Relaxed point defects in ZnIn2SnSb4 (I-42m)

Each is one defect in a periodic cell, named by the atoms that it adds and removes. Nearby atoms may have rearranged, and its site needn't be the most stable one. Unless it was free, the lattice is the bulk crystal's, which may come from another functional.

One Sb vacancy (In12Sb23Sn6Zn6, charge +3), relaxed in r2SCAN+rVV10:
47
Lattice="3.1986 -9.5958 -6.4221 3.1986 9.5958 -6.4221 9.5958 -3.1986 6.4221" pbc="T T T"
In 6.413 -3.228 -9.719
In 9.87 -0.342 -9.294
In 6.087 3.483 -9.307
Sb 4.68 -4.69 -7.98
Sb 4.662 1.565 -7.954
Sb 7.966 -1.758 -7.901
Sn 6.732 -6.051 -6.723
Zn 9.625 -3.222 -6.438
Zn 3.248 -3.12 -6.427
Sn 6.411 0.029 -6.369
Sn 12.781 -0.032 -6.376
Zn 9.589 3.19 -6.401
Sn 6.358 6.388 -6.388
Sb 14.407 -4.765 -4.858
Sb 11.067 -1.686 -4.867
Sb 4.709 -1.636 -4.861
Sb 8.104 1.681 -4.863
Sb 4.703 4.655 -4.909
Sb 8.134 -4.672 -4.765
In 9.652 -6.459 -3.205
In 12.713 -3.241 -3.243
In 6.365 -3.135 -3.21
In 9.586 -0.002 -3.19
In 3.188 0.06 -3.239
In 6.447 3.235 -3.244
Sb 11.259 -11.213 -1.571
Sb 1.572 -1.533 -1.583
Sb 4.92 1.513 -1.558
Sb 11.295 1.524 -1.582
Sb 7.937 4.894 -1.556
Sb 7.946 -7.897 -1.497
Sb 11.251 -4.894 -1.519
Sb 4.918 -4.834 -1.497
Sb 7.916 -1.521 -1.532
Zn 12.471 6.069 -0.313
Zn 12.772 -0.012 -0.061
Sn 9.59 3.168 -0.054
Sn 9.581 -3.201 -0.003
Zn 6.463 0.031 -0.007
Sb 11.306 -7.901 1.472
Sb 7.907 -4.873 1.533
Sb 4.875 -1.49 1.469
Sb 11.28 -1.519 1.499
Sb 7.953 1.506 1.539
In 9.606 -6.389 3.169
In 6.4 -3.174 3.183
In 9.64 -0.019 3.164

One Sb vacancy (In12Sb23Sn6Zn6, charge -3), relaxed in r2SCAN+rVV10:
47
Lattice="3.1986 -9.5958 -6.4221 3.1986 9.5958 -6.4221 9.5958 -3.1986 6.4221" pbc="T T T"
In 6.42 -3.139 -9.615
Sb 5.076 1.845 -8.224
Sb 4.776 -4.663 -7.915
Sb 8.109 -1.623 -7.919
Zn 3.347 3.155 -6.572
Zn 9.609 -3.197 -6.399
Zn 15.81 -3.108 -6.372
Sn 6.319 0.012 -6.435
Zn 3.166 -3.261 -6.322
Sn 6.141 -6.491 -6.152
Sb 8.036 -4.699 -4.893
Sb 11.15 -1.658 -4.873
Sb 8.044 1.708 -4.904
Sb 4.705 4.762 -4.91
Sb 14.383 -4.721 -4.846
Sb 4.709 -1.685 -4.802
In 3.916 -7.857 -4.465
In 6.114 -9.222 -3.161
In 9.582 -6.314 -3.184
In 9.563 0.012 -3.236
In 6.334 3.193 -3.202
In 6.359 -3.284 -3.109
In 12.84 -3.087 -3.084
In 3.194 0.028 -3.145
Sb 4.597 -4.998 -1.719
Sb 11.211 -11.203 -1.591
Sb 11.298 1.52 -1.569
Sb 7.912 4.876 -1.553
Sb 7.934 -7.847 -1.465
Sb 11.297 -4.843 -1.464
Sb 7.868 -1.49 -1.509
Sb 1.454 -1.435 -1.45
Sb 4.786 1.609 -1.427
Zn 6.306 -6.238 -0.087
Sn 3.241 -3.151 -0.025
Sn 9.59 -3.144 0.029
Zn 6.299 -0.001 0.046
Sn 9.572 3.164 0.005
Sn 9.676 -9.475 0.082
Sb 11.349 -1.469 1.517
Sb 7.931 -4.873 1.565
Sb 7.871 1.519 1.576
Sb 4.688 -1.371 1.658
Sb 11.619 -8.228 1.777
In 9.766 -6.459 3.185
In 6.341 -3.135 3.166
In 9.661 0.074 3.224

One Sb vacancy (In12Sb23Sn6Zn6, charge -1), relaxed in r2SCAN+rVV10:
47
Lattice="3.1986 -9.5958 -6.4221 3.1986 9.5958 -6.4221 9.5958 -3.1986 6.4221" pbc="T T T"
In 6.457 -3.192 -9.593
Sb 8.119 -1.593 -7.982
Sb 4.797 1.686 -7.993
Sb 4.833 -4.725 -7.911
Zn 3.235 3.213 -6.464
Zn 3.211 -3.288 -6.423
Zn 9.589 -3.203 -6.45
Sn 6.353 -0.058 -6.394
Sn 12.805 0.017 -6.39
Sn 6.121 -6.649 -6.176
Sb 8.008 -4.762 -4.99
Sb 11.097 -1.691 -4.872
Sb 8.078 1.679 -4.926
Sb 4.728 4.733 -4.893
Sb 14.436 -4.757 -4.826
Sb 4.692 -1.727 -4.832
In 9.588 -6.31 -3.262
In 5.906 -9.08 -3.237
In 3.708 -6.9 -3.239
In 6.466 -3.226 -3.231
In 12.78 -3.175 -3.165
In 9.56 0.004 -3.218
In 3.297 0.082 -3.194
In 6.405 3.188 -3.238
Sb 11.283 -11.178 -1.6
Sb 7.95 -7.881 -1.571
Sb 4.911 -4.884 -1.557
Sb 1.586 -1.519 -1.593
Sb 11.294 1.524 -1.58
Sb 7.925 4.904 -1.582
Sb 11.282 -4.901 -1.497
Sb 7.889 -1.508 -1.506
Sb 4.864 1.635 -1.478
Zn 12.463 6.085 -0.314
Zn 6.471 -6.353 -0.005
Sn 3.224 -3.176 0.011
Sn 9.604 -3.185 0.009
Zn 6.314 0.009 -0.004
Sn 9.582 3.186 -0.039
Sb 11.312 -1.503 1.533
Sb 7.899 1.524 1.535
Sb 11.524 -8.175 1.63
Sb 7.945 -4.853 1.605
Sb 4.63 -1.28 1.613
In 9.738 -6.491 3.16
In 6.319 -3.06 3.168
In 9.694 0.115 3.19

One Sb vacancy (In12Sb23Sn6Zn6, charge -2, atomic moments summing to 0.5 μB), relaxed in r2SCAN+rVV10:
47
Lattice="3.1986 -9.5958 -6.4221 3.1986 9.5958 -6.4221 9.5958 -3.1986 6.4221" pbc="T T T"
In 6.431 -3.158 -9.618
In 9.352 0.209 -9.596
Sb 5.052 1.845 -8.202
Sb 4.763 -4.64 -7.922
Sb 8.072 -1.648 -7.889
Zn 3.341 3.158 -6.557
Zn 9.62 -3.196 -6.386
Zn 15.816 -3.185 -6.402
Sn 6.31 0.029 -6.416
Zn 3.154 -3.248 -6.33
Sn 6.123 -6.457 -6.164
Sb 8.019 -4.68 -4.893
Sb 11.145 -1.669 -4.853
Sb 8.057 1.705 -4.897
Sb 4.715 4.748 -4.905
Sb 14.4 -4.7 -4.802
Sb 4.698 -1.678 -4.808
In 3.899 -7.766 -4.374
In 9.567 -6.3 -3.204
In 3.207 0.047 -3.153
In 9.565 0.01 -3.226
In 6.349 3.19 -3.199
In 6.354 -3.255 -3.116
In 12.825 -3.09 -3.051
Sb 4.62 -5.01 -1.755
Sb 11.25 -11.175 -1.562
Sb 11.301 1.519 -1.556
Sb 7.903 -7.856 -1.515
Sb 11.265 -4.85 -1.457
Sb 1.489 -1.456 -1.469
Sb 7.865 -1.482 -1.509
Sb 7.916 4.886 -1.546
Sb 4.773 1.638 -1.426
Zn 6.286 -6.251 -0.095
Sn 3.245 -3.195 -0.04
Sn 9.582 -3.133 0.035
Zn 6.323 0.051 0.013
Sn 9.597 3.193 0.001
Sn 9.631 -9.49 0.077
Sb 7.932 -4.892 1.548
Sb 11.341 -1.464 1.523
Sb 4.747 -1.402 1.595
Sb 7.884 1.55 1.57
Sb 11.589 -8.227 1.737
In 9.746 -6.468 3.189
In 6.378 -3.152 3.201
In 9.667 0.099 3.212

One Zn vacancy (In12Sb24Sn6Zn5, charge -2), relaxed in r2SCAN+rVV10:
47
Lattice="3.1986 -9.5958 -6.4221 3.1986 9.5958 -6.4221 9.5958 -3.1986 6.4221" pbc="T T T"
In 6.325 -3.144 -9.695
Sb 4.721 -4.738 -8
Sb 8.069 -1.683 -7.994
Sb 4.711 1.672 -7.984
Sn 6.343 -6.442 -6.398
Zn 3.205 -3.244 -6.432
Zn 9.61 -3.191 -6.442
Sn 6.397 -0.001 -6.434
Zn 3.207 3.21 -6.426
Sb 4.549 -8.237 -5.084
Sb 14.618 -4.563 -5.03
Sb 8.071 -4.732 -4.905
Sb 4.705 -1.686 -4.878
Sb 11.132 -1.679 -4.872
Sb 8.078 1.684 -4.871
Sb 4.729 4.744 -4.88
In 6.314 -9.534 -3.302
In 3.257 -6.485 -3.29
In 12.851 -3.267 -3.267
In 9.586 -6.403 -3.213
In 6.401 -3.214 -3.223
In 3.137 -0.077 -3.164
In 9.614 0.002 -3.202
In 6.388 3.209 -3.202
Sb 7.886 -7.933 -1.564
Sb 4.876 -4.913 -1.566
Sb 4.854 1.513 -1.553
Sb 11.287 -4.885 -1.546
Sb 7.918 -1.527 -1.54
Sb 11.277 1.553 -1.531
Sb 7.946 4.872 -1.541
Sb 11.401 -11.391 -1.352
Sb 1.428 -1.411 -1.368
Sn 9.617 -9.616 -0.054
Sn 3.203 -3.179 -0.058
Zn 6.422 -6.384 0.004
Sn 9.612 -3.199 0.01
Zn 6.384 0.006 0.001
Sn 9.643 3.247 0.071
Sb 11.262 -7.934 1.564
Sb 7.932 -4.873 1.586
Sb 4.881 -1.531 1.567
Sb 11.282 -1.515 1.573
Sb 7.926 1.513 1.553
In 9.686 -6.339 3.272
In 6.469 -3.12 3.278
In 9.519 -0.071 3.265

One Zn vacancy (In12Sb24Sn6Zn5, charge -1, atomic moments summing to 0.5 μB), relaxed in r2SCAN+rVV10:
47
Lattice="3.1986 -9.5958 -6.4221 3.1986 9.5958 -6.4221 9.5958 -3.1986 6.4221" pbc="T T T"
In 6.316 -3.128 -9.687
Sb 4.722 -4.735 -7.998
Sb 8.063 -1.676 -7.994
Sb 4.712 1.66 -7.987
Sn 6.341 -6.44 -6.398
Zn 3.209 -3.237 -6.437
Zn 9.606 -3.196 -6.448
Sn 6.394 -0.006 -6.425
Zn 3.208 3.211 -6.424
Sb 4.529 -8.262 -5.131
Sb 14.638 -4.555 -5.066
Sb 8.067 -4.735 -4.907
Sb 4.701 -1.694 -4.87
Sb 11.125 -1.689 -4.874
Sb 8.073 1.685 -4.875
Sb 4.716 4.739 -4.869
In 6.298 -9.523 -3.29
In 3.261 -6.501 -3.271
In 12.857 -3.273 -3.27
In 9.586 -6.399 -3.217
In 6.413 -3.21 -3.223
In 3.161 -0.037 -3.171
In 9.608 -0.001 -3.205
In 6.392 3.208 -3.198
Sb 7.886 -7.927 -1.571
Sb 4.874 -4.903 -1.572
Sb 11.29 -4.892 -1.553
Sb 7.922 -1.53 -1.537
Sb 4.863 1.521 -1.54
Sb 11.261 1.541 -1.526
Sb 7.944 4.865 -1.538
Sb 11.387 -11.371 -1.378
Sb 1.466 -1.437 -1.402
Sn 9.608 -9.607 -0.019
Zn 6.415 -6.39 0.009
Sn 3.215 -3.186 0.005
Sn 9.619 -3.203 0.002
Zn 6.399 0.009 -0.003
Sn 9.64 3.247 0.078
Sb 11.281 -7.924 1.57
Sb 7.924 -4.876 1.568
Sb 4.895 -1.505 1.579
Sb 11.281 -1.512 1.566
Sb 7.923 1.512 1.558
In 9.644 -6.355 3.283
In 6.46 -3.145 3.284
In 9.536 -0.057 3.258

One Sn vacancy (In12Sb24Sn5Zn6, charge -4), relaxed in r2SCAN+rVV10:
47
Lattice="3.1986 -9.5958 -6.4221 3.1986 9.5958 -6.4221 9.5958 -3.1986 6.4221" pbc="T T T"
Zn 6.397 -0.002 -12.78
In 6.569 -3.129 -9.517
In 9.52 -0.146 -9.543
In 6.247 3.124 -9.521
Sb 4.735 -4.69 -7.955
Sb 7.884 -1.462 -7.7
Sb 4.954 1.447 -7.692
Zn 9.541 -3.127 -6.556
Zn 3.292 3.117 -6.552
Sn 6.399 -6.414 -6.42
Sn 12.776 0.02 -6.398
Sn 6.391 6.36 -6.428
Zn 3.309 -3.083 -6.31
Zn 9.479 3.081 -6.312
Sb 7.798 1.409 -5.157
Sb 4.964 -1.414 -5.12
Sb 8.067 -4.687 -4.883
Sb 11.099 -1.698 -4.862
Sb 4.698 4.697 -4.857
Sb 4.722 -8.069 -4.805
Sb 14.48 -4.718 -4.772
In 9.501 0.13 -3.353
In 6.232 -3.14 -3.322
In 3.263 -0.135 -3.316
In 6.524 3.103 -3.343
In 9.58 -6.379 -3.203
In 12.791 3.191 -3.214
In 9.588 6.385 -3.216
In 12.869 -3.029 -3.099
Sb 7.886 -7.928 -1.556
Sb 4.877 -4.904 -1.557
Sb 7.917 -1.542 -1.632
Sb 4.86 1.521 -1.604
Sb 11.255 1.487 -1.558
Sb 7.904 4.84 -1.553
Sb 11.273 -11.27 -1.526
Sb 11.303 -4.869 -1.545
Sb 1.52 -1.507 -1.536
Zn 6.409 -0.008 -0.076
Sn 9.587 -3.188 -0.024
Sn 9.642 3.224 0.009
Sb 11.317 -7.899 1.541
Sb 7.896 -4.9 1.518
Sb 4.872 -1.508 1.531
Sb 11.298 -1.525 1.542
Sb 7.916 1.524 1.531
In 9.62 0.004 3.212

One Sn vacancy (In12Sb24Sn5Zn6, charge -3, atomic moments summing to 0.5 μB), relaxed in r2SCAN+rVV10:
47
Lattice="3.1986 -9.5958 -6.4221 3.1986 9.5958 -6.4221 9.5958 -3.1986 6.4221" pbc="T T T"
Zn 6.413 -0.004 -12.81
In 9.537 -0.083 -9.567
In 6.492 -3.143 -9.532
In 6.282 3.136 -9.536
Sb 4.711 -4.697 -7.942
Sb 7.917 -1.496 -7.764
Sb 4.952 1.45 -7.734
Zn 9.557 -3.152 -6.461
Zn 3.283 3.12 -6.49
Sn 6.404 -6.411 -6.433
Sn 6.393 6.367 -6.428
Zn 3.308 -3.075 -6.287
Zn 9.486 3.094 -6.306
Sb 7.807 1.418 -5.167
Sb 4.981 -1.411 -5.133
Sb 8.045 -4.695 -4.865
Sb 11.111 -1.674 -4.85
Sb 4.718 -8.062 -4.83
Sb 14.474 -4.713 -4.815
Sb 4.713 4.701 -4.848
In 6.222 -3.129 -3.31
In 3.271 -0.139 -3.321
In 9.495 0.131 -3.337
In 6.516 3.095 -3.324
In 9.588 -6.382 -3.203
In 12.795 3.191 -3.215
In 9.594 6.391 -3.215
In 12.859 -3.078 -3.112
Sb 7.908 -1.536 -1.627
Sb 4.859 1.512 -1.604
Sb 11.268 1.48 -1.557
Sb 7.89 4.857 -1.56
Sb 11.277 -11.27 -1.529
Sb 7.894 -7.914 -1.54
Sb 4.883 -4.9 -1.547
Sb 11.298 -4.879 -1.535
Sb 1.532 -1.515 -1.548
Zn 6.398 -0.012 -0.071
Sn 9.592 -9.573 0.018
Sn 9.58 -3.188 -0.032
Sn 9.626 3.211 0.009
Sb 7.897 -4.898 1.524
Sb 4.867 -1.51 1.542
Sb 11.293 -1.538 1.542
Sb 7.905 1.518 1.527
Sb 11.318 -7.9 1.551
In 9.616 0.005 3.207

One In vacancy (In11Sb24Sn6Zn6, charge -3), relaxed in r2SCAN+rVV10:
47
Lattice="3.1986 -9.5958 -6.4221 3.1986 9.5958 -6.4221 9.5958 -3.1986 6.4221" pbc="T T T"
In 6.403 -3.192 -9.622
Sb 5.007 1.892 -8.208
Sb 8.076 -1.639 -7.952
Sb 4.735 -4.73 -7.921
Zn 3.316 3.106 -6.562
Sn 6.292 0.041 -6.481
Sn 6.371 -6.479 -6.368
Zn 9.609 -3.183 -6.431
Zn 3.309 -9.452 -6.267
Sb 8.077 -4.716 -4.9
Sb 4.726 -1.725 -4.866
Sb 11.155 -1.683 -4.882
Sb 8.065 1.665 -4.931
Sb 4.706 4.733 -4.918
Sb 14.466 -4.673 -4.841
Sb 4.551 -7.755 -4.61
In 6.305 -9.526 -3.311
In 6.392 3.197 -3.253
In 9.594 -6.379 -3.2
In 3.179 -0.059 -3.202
In 9.589 -0.006 -3.236
In 6.314 -3.34 -3.144
In 12.856 -3.098 -3.088
Sb 4.538 -5.113 -1.839
Sb 7.897 -7.934 -1.558
Sb 7.899 -1.571 -1.571
Sb 4.878 1.505 -1.555
Sb 11.297 1.522 -1.559
Sb 7.931 4.865 -1.555
Sb 11.288 -11.247 -1.485
Sb 11.312 -4.899 -1.495
Sb 1.465 -1.501 -1.477
Zn 6.265 -6.306 -0.183
Sn 3.261 -3.252 -0.103
Sn 9.592 -3.214 0
Zn 6.408 -0.023 -0.011
Sn 9.633 3.203 0.006
Sn 9.653 -9.481 0.073
Zn 12.701 -6.524 0.142
Sb 7.862 -4.905 1.494
Sb 4.848 -1.522 1.539
Sb 11.322 -1.525 1.504
Sb 7.932 1.518 1.546
Sb 11.456 -8.178 1.841
In 9.663 -6.42 3.124
In 6.426 -3.168 3.215
In 9.636 -0.013 3.212

One In vacancy (In11Sb24Sn6Zn6, charge -2, atomic moments summing to 0.5 μB), relaxed in r2SCAN+rVV10:
47
Lattice="3.1986 -9.5958 -6.4221 3.1986 9.5958 -6.4221 9.5958 -3.1986 6.4221" pbc="T T T"
In 6.412 -3.187 -9.632
Sb 5.036 1.871 -8.211
Sb 4.734 -4.713 -7.943
Sb 8.065 -1.643 -7.943
Zn 3.331 3.107 -6.567
Sn 6.299 0.04 -6.461
Sn 6.357 -6.436 -6.368
Zn 9.611 -3.188 -6.426
Zn 3.24 -9.511 -6.314
Zn 3.15 -3.286 -6.312
Sb 8.067 -4.704 -4.881
Sb 4.732 -1.714 -4.852
Sb 11.157 -1.694 -4.878
Sb 8.059 1.677 -4.925
Sb 4.706 4.725 -4.921
Sb 14.45 -4.689 -4.842
Sb 4.516 -7.829 -4.692
In 9.58 -0.014 -3.25
In 6.308 -9.51 -3.238
In 9.604 -6.376 -3.21
In 3.182 -0.038 -3.206
In 6.378 3.19 -3.243
In 6.313 -3.326 -3.126
In 12.863 -3.097 -3.079
Sb 4.527 -5.085 -1.825
Sb 7.897 -1.563 -1.564
Sb 11.286 1.496 -1.563
Sb 7.917 4.859 -1.554
Sb 11.282 -11.259 -1.522
Sb 7.919 -7.905 -1.531
Sb 11.308 -4.894 -1.497
Sb 1.491 -1.515 -1.491
Sb 4.859 1.51 -1.533
Zn 6.26 -6.301 -0.162
Sn 3.262 -3.244 -0.064
Sn 9.599 -3.205 0.001
Zn 6.408 -0.014 -0.009
Sn 9.628 3.198 -0.002
Sn 9.664 -9.518 0.073
Sb 7.88 -4.913 1.496
Sb 11.332 -1.518 1.497
Sb 7.934 1.516 1.543
Sb 4.841 -1.493 1.55
Sb 11.51 -8.155 1.783
In 9.661 -6.445 3.166
In 6.408 -3.188 3.216
In 9.641 -0.01 3.2

One interstitial Sb atom (In12Sb25Sn6Zn6, charge +1), loosely relaxed in r2SCAN+rVV10:
49
Lattice="3.1986 -9.5958 -6.4221 3.1986 9.5958 -6.4221 9.5958 -3.1986 6.4221" pbc="T T T"
In 6.422 -3.294 -9.67
Sb 8.041 -1.652 -8.059
Sb 4.746 1.648 -8.045
Sb 4.736 -4.64 -7.92
Zn 9.653 -3.102 -6.563
Sn 6.619 -6.167 -6.523
Sn 6.409 0.012 -6.462
Zn 3.204 -3.075 -6.429
Zn 9.562 3.284 -6.353
Sn 6.399 6.41 -6.283
Sb 15.374 -1.801 -5.454
Sb 11.195 -1.645 -5.031
Sb 14.18 -5.194 -4.906
Sb 8.212 -4.518 -4.891
Sb 4.72 -1.609 -4.867
Sb 8.11 1.643 -4.913
Sb 4.68 4.62 -4.936
Sb 5.12 -7.468 -4.578
In 12.857 -3.207 -3.382
In 9.644 -0.073 -3.307
In 6.415 3.16 -3.296
In 6.412 -9.54 -3.177
In 9.601 -6.307 -3.228
In 6.415 -3.136 -3.237
In 3.225 0.108 -3.216
In 9.625 6.361 -3.127
In 3.161 -6.067 -2.992
Sb 11.23 -10.971 -1.653
Sb 7.813 -7.707 -1.572
Sb 11.318 -4.796 -1.592
Sb 1.676 -1.637 -1.631
Sb 7.945 -1.492 -1.564
Sb 11.264 1.462 -1.622
Sb 7.887 4.816 -1.58
Sb 4.934 1.533 -1.525
Sb 4.953 -4.698 -1.399
Sn 9.528 -9.345 -0.077
Zn 12.784 -0.069 -0.112
Sn 9.35 2.89 -0.122
Zn 12.653 5.543 -0.076
Sn 9.595 -3.187 -0.03
Zn 6.323 -0.132 -0.015
Sb 11.29 -7.794 1.521
Sb 11.278 -1.505 1.499
Sb 7.935 -4.822 1.569
Sb 7.726 1.391 1.587
Sb 4.874 -1.517 1.661
In 9.721 0.156 3.112
In 9.57 -6.389 3.186

One interstitial Sb atom (In12Sb25Sn6Zn6, charge +3), loosely relaxed in r2SCAN+rVV10:
49
Lattice="3.1986 -9.5958 -6.4221 3.1986 9.5958 -6.4221 9.5958 -3.1986 6.4221" pbc="T T T"
In 6.449 -3.075 -9.676
In 6.338 3.178 -9.634
Sb 8.112 -1.632 -7.957
Sb 4.891 -4.576 -7.867
Sb 4.703 1.672 -7.928
Sn 6.369 6.307 -6.471
Sn 6.424 -6.378 -6.351
Zn 9.583 -3.133 -6.391
Sn 6.419 0.026 -6.42
Sn 12.792 0.017 -6.398
Zn 3.21 3.222 -6.436
Zn 9.58 3.223 -6.387
Zn 3.267 -3.208 -6.339
Sb 4.689 -8.065 -4.882
Sb 14.45 -4.664 -4.896
Sb 4.701 -1.59 -4.855
Sb 11.082 -1.636 -4.858
Sb 8.065 1.709 -4.857
Sb 4.674 4.729 -4.852
Sb 8.072 -4.632 -4.837
In 6.381 -9.479 -3.163
In 9.499 -6.342 -3.153
In 6.253 -3.226 -3.206
In 12.807 -3.117 -3.249
In 3.071 0.013 -3.235
In 9.584 0.064 -3.193
In 6.361 3.196 -3.24
In 9.445 6.237 -3.013
Sb 11.485 -5.021 -1.673
Sb 7.943 -1.621 -1.576
Sb 11.305 1.521 -1.556
Sb 4.754 1.567 -1.619
Sb 11.283 -11.289 -1.514
Sb 7.919 -7.883 -1.472
Sb 4.849 -4.955 -1.54
Sb 1.522 -1.568 -1.544
Sb 7.785 4.745 -1.382
Sn 9.779 -3.379 -0.18
Zn 6.205 0.066 -0.126
Zn 0.067 -0.045 -0.014
Sn 9.661 3.169 -0.003
Sb 11.277 -7.903 1.545
Sb 7.926 -4.821 1.529
Sb 7.89 -1.47 1.518
Sb 11.172 -1.451 1.511
Sb 4.786 -1.593 1.608
Sb 7.869 1.572 1.554
In 9.593 -6.389 3.19
In 9.671 0.218 3.432

One interstitial Sb atom (In12Sb25Sn6Zn6, charge -1), relaxed in r2SCAN+rVV10:
49
Lattice="3.1986 -9.5958 -6.4221 3.1986 9.5958 -6.4221 9.5958 -3.1986 6.4221" pbc="T T T"
In 6.259 -3.237 -9.606
In 6.352 3.252 -9.558
In 9.602 -0.034 -9.524
Sb 4.827 -4.985 -7.86
Sb 7.998 -1.691 -7.919
Sb 4.621 1.765 -7.88
Zn 3.372 -3.313 -6.49
Zn 9.654 -3.033 -6.366
Sn 6.379 0.077 -6.42
Sn 6.341 6.394 -6.399
Sn 6.632 -6.41 -6.302
Sn 12.826 0.051 -6.333
Zn 9.522 3.296 -6.274
Sb 14.839 -4.398 -4.9
Sb 4.718 -1.666 -4.94
Sb 4.627 4.745 -4.869
Sb 8.218 -4.637 -4.822
Sb 11.114 -1.548 -4.76
Sb 8.014 1.738 -4.809
Sb 4.871 -7.937 -4.737
Sb 12.848 -7.19 -4.326
In 12.916 -3.12 -3.298
In 3.194 0.081 -3.341
In 6.403 -3.156 -3.243
In 6.314 3.25 -3.191
In 9.364 -6.551 -3.129
In 9.504 0.085 -3.107
Sb 11.741 -5.415 -2.157
Sb 7.81 5.087 -1.66
Sb 1.6 -1.51 -1.643
Sb 4.908 1.476 -1.564
Sb 11.236 1.693 -1.558
Sb 4.879 -4.831 -1.512
Sb 8.027 -1.67 -1.506
Sb 7.771 -7.926 -1.311
Sb 11.169 -11.518 -1.249
Sn 9.882 -3.509 -0.284
Zn 6.427 -0.13 -0.211
Sn 9.858 3.798 -0.249
Zn 0.447 0.154 -0.02
Zn 12.612 0.104 0.07
Sb 11.345 -7.836 1.542
Sb 7.965 -4.755 1.486
Sb 11.114 -1.558 1.465
Sb 4.816 -1.446 1.479
Sb 7.318 0.833 2.022
In 9.568 -6.336 3.13
In 6.398 -3.097 3.105
In 9.525 -0.391 3.462

One interstitial Sb atom (In12Sb25Sn6Zn6, charge -3), loosely relaxed in r2SCAN+rVV10:
49
Lattice="3.1986 -9.5958 -6.4221 3.1986 9.5958 -6.4221 9.5958 -3.1986 6.4221" pbc="T T T"
In 9.687 -0.033 -9.536
In 6.569 -3.15 -9.337
Sb 4.897 -4.89 -7.812
Sb 4.71 1.922 -7.768
Sb 8.224 -1.609 -7.702
Zn 3.299 -3.296 -6.493
Sn 6.393 0.104 -6.368
Zn 9.733 -3.21 -6.282
Sn 6.538 -6.491 -6.231
Zn 9.433 3.271 -6.231
Sn 6.367 6.464 -6.229
Sb 4.663 -1.637 -4.93
Sb 4.442 4.809 -4.936
Sb 4.74 -8.117 -4.755
Sb 8.114 -4.654 -4.778
Sb 11.268 -1.684 -4.835
Sb 7.967 1.734 -4.695
Sb 14.879 -4.486 -4.575
Sb 13.061 -6.703 -4.473
In 9.674 -0.02 -3.255
In 3.132 0.058 -3.258
In 6.137 3.382 -3.279
In 3.213 -6.321 -3.173
In 6.338 -3.101 -3.182
In 9.377 -6.492 -3.102
In 13.045 -2.998 -3.125
Sb 11.721 -5.307 -2.15
Sb 7.763 5.059 -1.715
Sb 1.566 -1.577 -1.595
Sb 8.059 -1.582 -1.554
Sb 4.88 1.519 -1.574
Sb 11.197 1.635 -1.591
Sb 4.837 -4.794 -1.469
Sb 11.323 -11.362 -1.43
Sb 7.769 -7.881 -1.285
Sn 8.663 2.595 -0.589
Zn 6.969 0.483 -0.419
Sn 9.785 -3.503 -0.243
Sn 9.659 -9.575 0.001
Zn 0.163 -0.046 -0.044
Zn 12.49 0.068 0.048
Sb 5.048 -1.225 1.449
Sb 11.289 -7.849 1.541
Sb 7.869 -4.759 1.526
Sb 11.094 -1.596 1.486
Sb 7.178 0.78 2.151
In 9.517 -6.326 3.15
In 6.364 -3.035 3.168
In 9.643 -0.03 3.299

One interstitial Sb atom (In12Sb25Sn6Zn6, charge +2, atomic moments summing to 0.5 μB), relaxed in r2SCAN+rVV10:
49
Lattice="3.1986 -9.5958 -6.4221 3.1986 9.5958 -6.4221 9.5958 -3.1986 6.4221" pbc="T T T"
In 6.45 -3.131 -9.642
In 6.343 3.174 -9.614
Sb 4.844 -4.614 -7.87
Sb 8.108 -1.636 -7.947
Sb 4.681 1.666 -7.929
Sn 6.362 6.334 -6.475
Sn 6.413 -6.389 -6.366
Zn 9.58 -3.125 -6.368
Sn 6.417 0.037 -6.42
Zn 3.259 -3.22 -6.335
Sn 12.802 -0.001 -6.31
Sb 4.712 -8.069 -4.853
Sb 8.077 -4.682 -4.852
Sb 14.509 -4.685 -4.877
Sb 4.711 -1.603 -4.871
Sb 8.082 1.719 -4.871
Sb 4.679 4.718 -4.87
Sb 11.084 -1.662 -4.804
In 3.072 0.031 -3.282
In 9.521 -6.408 -3.189
In 6.285 -3.239 -3.241
In 12.822 -3.188 -3.235
In 9.577 0.058 -3.198
In 6.382 3.208 -3.24
In 6.409 -9.484 -3.132
In 9.486 6.278 -2.98
Sb 11.47 -5.08 -1.683
Sb 7.875 -1.556 -1.628
Sb 4.745 1.579 -1.641
Sb 11.295 1.557 -1.581
Sb 4.854 -4.928 -1.546
Sb 1.524 -1.515 -1.545
Sb 11.277 -11.275 -1.424
Sb 7.954 -7.898 -1.433
Sb 7.8 4.777 -1.386
Sn 9.744 -3.342 -0.277
Zn 6.207 0.076 -0.169
Zn 6.391 -6.354 0.023
Zn 0.07 -0.026 0.019
Zn 12.772 0.034 -0.027
Sn 9.669 3.198 0.009
Sb 7.927 -4.781 1.508
Sb 7.84 -1.491 1.511
Sb 11.133 -1.451 1.483
Sb 7.898 1.549 1.529
Sb 11.285 -7.887 1.588
Sb 4.798 -1.584 1.606
In 9.593 -6.333 3.184
In 9.622 0.157 3.436
